Relaxed surfaces of MgTe (P63mc)

Miller indices refer to the conventional cell with roughly a = 4.6 Å, c = 7.4 Å. A slab's termination, or an adsorbate's site, needn't be the most stable one. Unless it was free, the lattice is the bulk crystal's, which may come from another functional.

A (10-10) slab (12 Mg and 12 Te atoms), relaxed in r2SCAN with the first 8 atoms held:
24
Lattice="4.5776 0 0 0 7.4544 0 0 0 35.4631" pbc="T T F"
Te 2.289 2.804 15.089
Mg 2.289 7.453 15.089
Mg 0 3.726 16.41
Te 0 6.531 16.41
Te 0 2.804 19.053
Mg 0 7.453 19.053
Mg 2.289 3.726 20.374
Te 2.289 6.531 20.374
Te 2.289 3.004 6.962
Mg 2.289 0.483 7.818
Mg 0 3.69 8.368
Te 0 6.565 8.509
Te 0 2.818 11.083
Mg 0 0.015 11.177
Mg 2.289 3.702 12.431
Te 2.289 6.517 12.458
Te 2.289 2.79 23.005
Mg 2.289 7.429 23.032
Mg 0 3.742 24.286
Te 0 6.545 24.38
Te 0 2.837 26.954
Mg 0 7.417 27.096
Mg 2.289 4.21 27.645
Te 2.289 6.731 28.501

A (11-20) slab (20 Mg and 20 Te atoms), relaxed in r2SCAN with the first 8 atoms held:
40
Lattice="7.4544 0 0 0 7.9287 0 0 0 34.9193" pbc="T T F"
Te 2.804 1.321 16.315
Mg 7.453 1.321 16.315
Mg 3.726 6.607 16.315
Te 6.531 6.607 16.315
Mg 3.726 2.643 18.604
Te 6.531 2.643 18.604
Te 2.804 5.286 18.604
Mg 7.453 5.286 18.604
Te 2.907 1.454 6.992
Te 6.635 6.475 6.992
Mg 0.355 0.883 7.713
Mg 4.082 7.045 7.713
Mg 3.716 2.635 9.355
Mg 7.443 5.294 9.355
Te 6.548 2.624 9.462
Te 2.82 5.304 9.462
Te 2.814 1.332 11.704
Te 6.541 6.597 11.704
Mg 0.001 1.322 11.773
Mg 3.728 6.606 11.773
Mg 3.718 2.633 14.014
Te 6.523 2.651 14.041
Te 2.796 5.278 14.041
Mg 7.445 5.295 14.014
Te 2.796 1.314 20.879
Mg 7.445 1.331 20.905
Mg 3.718 6.598 20.905
Te 6.523 6.615 20.879
Mg 3.728 2.642 23.146
Mg 0.001 5.287 23.146
Te 6.541 2.633 23.215
Te 2.814 5.296 23.215
Te 2.82 1.34 25.457
Te 6.548 6.589 25.457
Mg 7.443 1.329 25.564
Mg 3.716 6.599 25.564
Mg 4.082 3.081 27.206
Mg 0.355 4.848 27.206
Te 6.635 2.511 27.928
Te 2.907 5.418 27.928

A (21-30) slab (22 Mg and 22 Te atoms), relaxed in r2SCAN with the first 16 atoms held:
44
Lattice="7.4544 0 0 0 12.1112 0 0 0 29.8032" pbc="T T F"
Mg 3.726 7.786 12.155
Te 6.531 7.786 12.155
Te 2.804 2.595 13.154
Mg 7.453 2.595 13.154
Mg 3.726 0 13.653
Te 6.531 0 13.653
Te 2.804 6.921 14.652
Mg 7.453 6.921 14.652
Mg 3.726 4.325 15.151
Te 6.531 4.325 15.151
Te 2.804 11.246 16.15
Mg 7.453 11.246 16.15
Mg 3.726 8.651 16.65
Te 6.531 8.651 16.65
Te 2.804 3.46 17.649
Mg 7.453 3.46 17.649
Te 2.934 9.62 6.993
Te 6.639 6.768 7.547
Mg 0.392 9.182 7.796
Mg 4.081 7.455 8.144
Te 2.929 1.827 8.432
Mg 3.654 11.34 9.056
Mg 0.393 1.527 9.226
Te 6.531 11.22 9.162
Mg 7.45 6.07 10.093
Te 2.825 6.036 10.169
Mg 3.705 3.365 10.582
Te 6.535 3.465 10.666
Te 2.82 10.397 11.615
Mg 0.01 10.37 11.687
Mg 3.737 0.876 18.116
Te 6.547 0.849 18.189
Te 2.807 7.781 19.137
Mg 7.432 7.882 19.221
Te 6.553 5.21 19.635
Mg 3.723 5.176 19.71
Te 2.804 0.026 20.642
Mg 4.12 9.719 20.578
Mg 7.381 12.017 20.747
Te 6.656 9.419 21.371
Mg 0.354 3.791 21.659
Mg 4.119 2.064 22.008
Te 2.912 4.478 22.256
Te 6.662 1.626 22.811
